Relaxed surfaces of Pd7Se2 (P21/c)

Miller indices refer to the conventional cell with roughly a = 5.5 Å, b = 5.4 Å, c = 9.4 Å, beta = 93.6°. A slab's termination, or an adsorbate's site, needn't be the most stable one. Unless it was free, the lattice is the bulk crystal's, which may come from another functional.

A (10-4) slab (56 Pd and 16 Se atoms), relaxed in r2SCAN with the first 36 atoms held:
72
Lattice="5.3719 0 0 0 23.751 0 0 0 22.0474" pbc="T T F"
Se 4.147 0.6 9.37
Se 3.911 12.475 9.37
Pd 4.843 5.462 9.62
Pd 3.215 17.338 9.62
Pd 0.831 1.917 9.687
Pd 1.855 13.793 9.687
Pd 2.248 6.601 9.909
Pd 0 8.355 9.909
Pd 3.124 10.11 9.908
Pd 0.438 18.476 9.909
Pd 2.686 20.231 9.909
Pd 4.934 21.985 9.908
Pd 3.517 2.918 10.13
Pd 4.541 14.793 10.13
Pd 0.529 11.248 10.197
Pd 2.157 23.123 10.197
Se 1.461 4.235 10.447
Se 1.225 16.11 10.447
Se 3.911 7.343 11.6
Se 4.147 19.219 11.6
Pd 4.843 0.331 11.85
Pd 3.215 12.206 11.85
Pd 1.855 8.661 11.917
Pd 0.831 20.536 11.917
Pd 2.248 1.469 12.139
Pd 0 3.223 12.139
Pd 3.124 4.978 12.138
Pd 0.438 13.344 12.139
Pd 2.686 15.099 12.139
Pd 4.934 16.853 12.138
Pd 0.529 6.116 12.427
Pd 4.541 9.661 12.361
Pd 2.157 17.991 12.427
Pd 3.517 21.537 12.361
Se 1.225 10.979 12.677
Se 1.461 22.854 12.677
Se 4.118 5.608 6.992
Se 3.94 17.483 6.992
Pd 0.808 6.885 7.528
Pd 1.878 18.761 7.528
Pd 2.759 1.612 7.727
Pd 4.817 10.542 7.743
Pd 5.298 13.488 7.727
Pd 3.241 22.417 7.743
Pd 4.984 3.453 7.752
Pd 2.12 11.699 7.828
Pd 3.074 15.329 7.752
Pd 0.566 23.574 7.828
Pd 3.564 7.862 7.882
Pd 4.494 19.737 7.882
Se 1.516 9.245 8.038
Se 1.17 21.121 8.038
Pd 2.224 4.466 8.076
Pd 0.462 16.342 8.076
Se 3.856 2.333 14.009
Pd 3.148 7.112 13.972
Se 4.202 14.209 14.009
Pd 4.91 18.988 13.972
Pd 1.808 3.717 14.165
Pd 4.806 11.755 14.22
Pd 0.878 15.592 14.165
Pd 3.252 23.631 14.22
Pd 0.555 1.037 14.304
Pd 0.388 8.125 14.295
Pd 2.612 9.966 14.321
Pd 2.131 12.912 14.304
Pd 2.298 20.001 14.295
Pd 0.074 21.842 14.321
Pd 4.564 4.693 14.52
Pd 3.494 16.569 14.52
Se 1.254 5.971 15.055
Se 1.432 17.846 15.055

A (10-4) slab (56 Pd and 16 Se atoms), relaxed in r2SCAN with the first 36 atoms held:
72
Lattice="5.3719 0 0 0 23.751 0 0 0 22.0474" pbc="T T F"
Se 4.118 5.608 5.742
Se 3.94 17.483 5.742
Pd 0.808 6.885 6.278
Pd 1.878 18.761 6.278
Pd 2.759 1.612 6.477
Pd 4.984 3.453 6.502
Pd 4.817 10.542 6.493
Pd 5.298 13.488 6.477
Pd 3.074 15.329 6.502
Pd 3.241 22.417 6.493
Pd 3.564 7.862 6.632
Pd 2.12 11.699 6.578
Pd 4.494 19.737 6.632
Pd 0.566 23.574 6.578
Pd 2.224 4.466 6.826
Se 1.516 9.245 6.788
Pd 0.462 16.342 6.826
Se 1.17 21.121 6.788
Se 4.147 0.6 8.12
Se 3.911 12.475 8.12
Pd 0.831 1.917 8.437
Pd 4.843 5.462 8.37
Pd 1.855 13.793 8.437
Pd 3.215 17.338 8.37
Pd 2.248 6.601 8.659
Pd 0 8.355 8.659
Pd 3.124 10.11 8.658
Pd 0.438 18.476 8.659
Pd 2.686 20.231 8.659
Pd 4.934 21.985 8.658
Pd 3.517 2.918 8.88
Pd 0.529 11.248 8.947
Pd 4.541 14.793 8.88
Pd 2.157 23.123 8.947
Se 1.461 4.235 9.197
Se 1.225 16.11 9.197
Se 3.948 7.428 10.391
Se 4.11 19.304 10.391
Pd 1.872 8.683 10.627
Pd 0.814 20.558 10.627
Pd 3.288 4.897 10.718
Pd 4.77 16.773 10.718
Pd 0.064 3.115 10.941
Pd 2.622 14.991 10.941
Pd 2.464 1.65 10.957
Pd 0.618 6.1 10.974
Pd 4.744 9.847 10.996
Pd 0.222 13.525 10.957
Pd 2.068 17.976 10.974
Pd 3.314 21.722 10.996
Pd 2.188 11.373 11.064
Pd 0.498 23.249 11.064
Pd 2.906 6.845 12.611
Pd 5.152 18.72 12.611
Pd 3.73 0.04 12.79
Pd 4.328 11.915 12.79
Se 3.987 2.5 12.863
Pd 1.949 3.947 12.91
Se 4.071 14.375 12.863
Pd 0.737 15.822 12.91
Pd 0.276 8.076 13.008
Se 0.955 10.551 13.002
Pd 2.41 19.951 13.008
Se 1.731 22.426 13.002
Pd 0.823 1.275 13.068
Pd 4.729 4.895 13.137
Pd 3.116 9.482 13.11
Pd 1.863 13.15 13.068
Pd 3.329 16.77 13.137
Pd 4.942 21.357 13.11
Se 1.234 6.049 14.124
Se 1.452 17.924 14.124

A (10-4) slab with O added as an adsorbate (1 O, 56 Pd and 16 Se atoms), relaxed in r2SCAN with the first 36 atoms held:
73
Lattice="5.3719 0 0 0 23.751 0 0 0 22.0474" pbc="T T F"
Se 4.118 5.608 5.742
Se 3.94 17.483 5.742
Pd 0.808 6.885 6.278
Pd 1.878 18.761 6.278
Pd 2.759 1.612 6.477
Pd 4.984 3.453 6.502
Pd 4.817 10.542 6.493
Pd 5.298 13.488 6.477
Pd 3.074 15.329 6.502
Pd 3.241 22.417 6.493
Pd 3.564 7.862 6.632
Pd 2.12 11.699 6.578
Pd 4.494 19.737 6.632
Pd 0.566 23.574 6.578
Pd 2.224 4.466 6.826
Se 1.516 9.245 6.788
Pd 0.462 16.342 6.826
Se 1.17 21.121 6.788
Se 4.147 0.6 8.12
Se 3.911 12.475 8.12
Pd 0.831 1.917 8.437
Pd 4.843 5.462 8.37
Pd 1.855 13.793 8.437
Pd 3.215 17.338 8.37
Pd 2.248 6.601 8.659
Pd 0 8.355 8.659
Pd 3.124 10.11 8.658
Pd 0.438 18.476 8.659
Pd 2.686 20.231 8.659
Pd 4.934 21.985 8.658
Pd 3.517 2.918 8.88
Pd 0.529 11.248 8.947
Pd 4.541 14.793 8.88
Pd 2.157 23.123 8.947
Se 1.461 4.235 9.197
Se 1.225 16.11 9.197
Se 4.136 19.276 10.338
Se 3.949 7.405 10.372
Pd 4.98 0.355 10.478
Pd 1.868 8.626 10.629
Pd 0.829 20.583 10.643
Pd 3.24 4.889 10.748
Pd 4.829 16.826 10.754
Pd 0.157 3.215 10.905
Pd 4.681 9.81 10.919
Pd 0.344 13.449 10.865
Pd 2.659 15.028 10.908
Pd 2.079 17.983 11.02
Pd 3.404 21.636 11.064
Pd 0.558 6.122 11.172
Pd 2.048 11.194 11.208
Pd 2.87 2.141 11.377
Se 1.402 22.99 11.821
Pd 3.007 6.834 12.667
Pd 4.475 11.807 12.698
Se 4.208 14.278 12.718
Pd 5.17 18.723 12.762
Pd 3.532 23.737 12.849
Pd 0.588 1.413 12.904
Pd 0.808 15.804 12.906
Pd 1.933 4.063 13.047
Pd 0.384 8.33 12.997
Pd 1.996 13.16 13.034
Pd 3.203 9.469 13.143
Pd 3.42 16.666 13.124
Pd 2.38 19.893 13.065
Pd 5.309 21.565 13.057
Pd 4.651 4.634 13.207
Se 1.158 10.716 13.43
Se 3.786 2.368 13.642
O 4.196 20.151 13.881
Se 1.064 6.161 13.99
Se 1.574 17.814 14.152

A (10-4) slab with O added as an adsorbate (1 O, 56 Pd and 16 Se atoms), relaxed in r2SCAN with the first 36 atoms held:
73
Lattice="5.3719 0 0 0 23.751 0 0 0 22.0474" pbc="T T F"
Se 4.118 5.608 5.742
Se 3.94 17.483 5.742
Pd 0.808 6.885 6.278
Pd 1.878 18.761 6.278
Pd 2.759 1.612 6.477
Pd 4.984 3.453 6.502
Pd 4.817 10.542 6.493
Pd 5.298 13.488 6.477
Pd 3.074 15.329 6.502
Pd 3.241 22.417 6.493
Pd 3.564 7.862 6.632
Pd 2.12 11.699 6.578
Pd 4.494 19.737 6.632
Pd 0.566 23.574 6.578
Pd 2.224 4.466 6.826
Se 1.516 9.245 6.788
Pd 0.462 16.342 6.826
Se 1.17 21.121 6.788
Se 4.147 0.6 8.12
Se 3.911 12.475 8.12
Pd 0.831 1.917 8.437
Pd 4.843 5.462 8.37
Pd 1.855 13.793 8.437
Pd 3.215 17.338 8.37
Pd 2.248 6.601 8.659
Pd 0 8.355 8.659
Pd 3.124 10.11 8.658
Pd 0.438 18.476 8.659
Pd 2.686 20.231 8.659
Pd 4.934 21.985 8.658
Pd 3.517 2.918 8.88
Pd 0.529 11.248 8.947
Pd 4.541 14.793 8.88
Pd 2.157 23.123 8.947
Se 1.461 4.235 9.197
Se 1.225 16.11 9.197
Se 3.929 7.359 10.304
Se 4.112 19.295 10.368
Pd 3.189 12.209 10.522
Pd 1.834 8.702 10.628
Pd 0.829 20.511 10.621
Pd 3.21 4.962 10.777
Pd 4.842 16.753 10.752
Pd 2.331 1.596 10.885
Pd 0.008 3.188 10.912
Pd 3.368 21.679 10.93
Pd 4.557 9.695 11.02
Pd 0.234 13.514 11.007
Pd 2.683 15.021 10.962
Pd 2.132 17.972 11.077
Pd 0.587 6.207 11.211
Pd 0.613 23.084 11.188
Se 1.206 11.048 11.47
Pd 3.064 7.113 12.635
Pd 5.099 18.719 12.606
Se 3.866 2.421 12.732
Pd 3.592 23.697 12.699
Pd 1.824 3.891 12.868
Se 4.197 14.271 12.912
Pd 0.83 15.75 12.918
Pd 0.691 1.256 13.046
Pd 2.735 10.039 12.998
Pd 2.094 12.984 12.984
Pd 2.306 20.109 12.991
Pd 4.825 11.803 13.124
Pd 4.848 21.338 13.143
Pd 4.538 4.771 13.226
Pd 3.431 16.641 13.208
Pd 0.159 8.285 13.255
Se 1.56 22.526 13.361
Se 1.159 6.116 13.787
O 4.527 9.917 13.926
Se 1.531 17.928 14.001

A (10-4) slab (56 Pd and 16 Se atoms), relaxed in r2SCAN with the first 36 atoms held:
72
Lattice="5.3719 0 0 0 23.751 0 0 0 22.0474" pbc="T T F"
Se 4.118 5.608 5.742
Se 3.94 17.483 5.742
Pd 0.808 6.885 6.278
Pd 1.878 18.761 6.278
Pd 2.759 1.612 6.477
Pd 4.984 3.453 6.502
Pd 4.817 10.542 6.493
Pd 5.298 13.488 6.477
Pd 3.074 15.329 6.502
Pd 3.241 22.417 6.493
Pd 3.564 7.862 6.632
Pd 2.12 11.699 6.578
Pd 4.494 19.737 6.632
Pd 0.566 23.574 6.578
Pd 2.224 4.466 6.826
Se 1.516 9.245 6.788
Pd 0.462 16.342 6.826
Se 1.17 21.121 6.788
Se 4.147 0.6 8.12
Se 3.911 12.475 8.12
Pd 0.831 1.917 8.437
Pd 4.843 5.462 8.37
Pd 1.855 13.793 8.437
Pd 3.215 17.338 8.37
Pd 2.248 6.601 8.659
Pd 0 8.355 8.659
Pd 3.124 10.11 8.658
Pd 0.438 18.476 8.659
Pd 2.686 20.231 8.659
Pd 4.934 21.985 8.658
Pd 3.517 2.918 8.88
Pd 0.529 11.248 8.947
Pd 4.541 14.793 8.88
Pd 2.157 23.123 8.947
Se 1.461 4.235 9.197
Se 1.225 16.11 9.197
Se 3.931 7.424 10.358
Se 4.151 19.32 10.391
Pd 5.052 0.308 10.495
Pd 1.862 8.658 10.632
Pd 0.869 20.673 10.648
Pd 3.237 4.884 10.747
Pd 4.811 16.784 10.724
Pd 0.15 3.185 10.887
Pd 4.669 9.843 10.918
Pd 0.316 13.53 10.928
Pd 2.663 15.027 10.927
Pd 2.106 17.97 10.93
Pd 3.439 21.674 11.03
Pd 0.537 6.142 11.214
Pd 2.057 11.258 11.183
Pd 2.862 2.065 11.342
Se 1.344 22.857 11.993
Pd 5.228 18.766 12.597
Pd 3.062 6.844 12.657
Pd 4.437 11.865 12.697
Se 4.167 14.375 12.799
Pd 0.555 1.376 12.913
Pd 0.815 15.853 12.898
Pd 2.522 19.839 12.928
Pd 3.489 23.677 12.876
Pd 1.915 4.004 13.001
Pd 0.384 8.365 12.991
Pd 3.182 9.506 13.132
Pd 1.987 13.192 13.061
Pd 3.415 16.789 13.131
Pd 5.155 21.437 13.109
Pd 4.627 4.541 13.184
Se 1.126 10.755 13.381
Se 3.719 2.3 13.638
Se 1.047 6.134 13.878
Se 1.514 17.938 14.118

A (10-4) slab (56 Pd and 16 Se atoms), relaxed in HSE06+D4 with the first 36 atoms held:
72
Lattice="5.3719 0 0 0 23.751 0 0 0 22.0474" pbc="T T F"
Se 4.118 5.608 5.742
Se 3.94 17.483 5.742
Pd 0.808 6.885 6.278
Pd 1.878 18.761 6.278
Pd 2.759 1.612 6.477
Pd 4.984 3.453 6.502
Pd 4.817 10.542 6.493
Pd 5.298 13.488 6.477
Pd 3.074 15.329 6.502
Pd 3.241 22.417 6.493
Pd 3.564 7.862 6.632
Pd 2.12 11.699 6.578
Pd 4.494 19.737 6.632
Pd 0.566 23.574 6.578
Pd 2.224 4.466 6.826
Se 1.516 9.245 6.788
Pd 0.462 16.342 6.826
Se 1.17 21.121 6.788
Se 4.147 0.6 8.12
Se 3.911 12.475 8.12
Pd 0.831 1.917 8.437
Pd 4.843 5.462 8.37
Pd 1.855 13.793 8.437
Pd 3.215 17.338 8.37
Pd 2.248 6.601 8.659
Pd 0 8.355 8.659
Pd 3.124 10.11 8.658
Pd 0.438 18.476 8.659
Pd 2.686 20.231 8.659
Pd 4.934 21.985 8.658
Pd 3.517 2.918 8.88
Pd 0.529 11.248 8.947
Pd 4.541 14.793 8.88
Pd 2.157 23.123 8.947
Se 1.461 4.235 9.197
Se 1.225 16.11 9.197
Se 3.952 7.335 10.26
Se 4.106 19.21 10.26
Pd 4.894 0.308 10.433
Pd 3.163 12.183 10.433
Pd 1.832 8.697 10.571
Pd 0.854 20.573 10.571
Pd 3.185 4.894 10.747
Pd 4.873 16.769 10.747
Pd 2.431 1.672 10.904
Pd 0.022 3.168 10.884
Pd 0.255 13.548 10.904
Pd 2.664 15.044 10.884
Pd 0.55 6.044 10.973
Pd 2.136 17.92 10.973
Pd 4.49 9.627 11.103
Pd 3.568 21.502 11.103
Se 1.172 10.952 11.426
Se 1.514 22.828 11.426
Pd 3.05 7.003 12.499
Pd 5.008 18.878 12.499
Se 3.922 2.376 12.715
Se 4.136 14.251 12.715
Pd 4.73 11.791 12.839
Pd 3.328 23.666 12.839
Pd 0.612 1.04 12.864
Pd 1.88 3.786 12.852
Pd 0.334 7.963 12.9
Pd 2.074 12.916 12.864
Pd 0.806 15.661 12.852
Pd 2.352 19.839 12.9
Pd 2.524 9.91 13.023
Pd 0.162 21.786 13.023
Pd 4.624 4.734 13.185
Pd 3.434 16.609 13.185
Se 1.289 5.953 13.782
Se 1.397 17.828 13.782
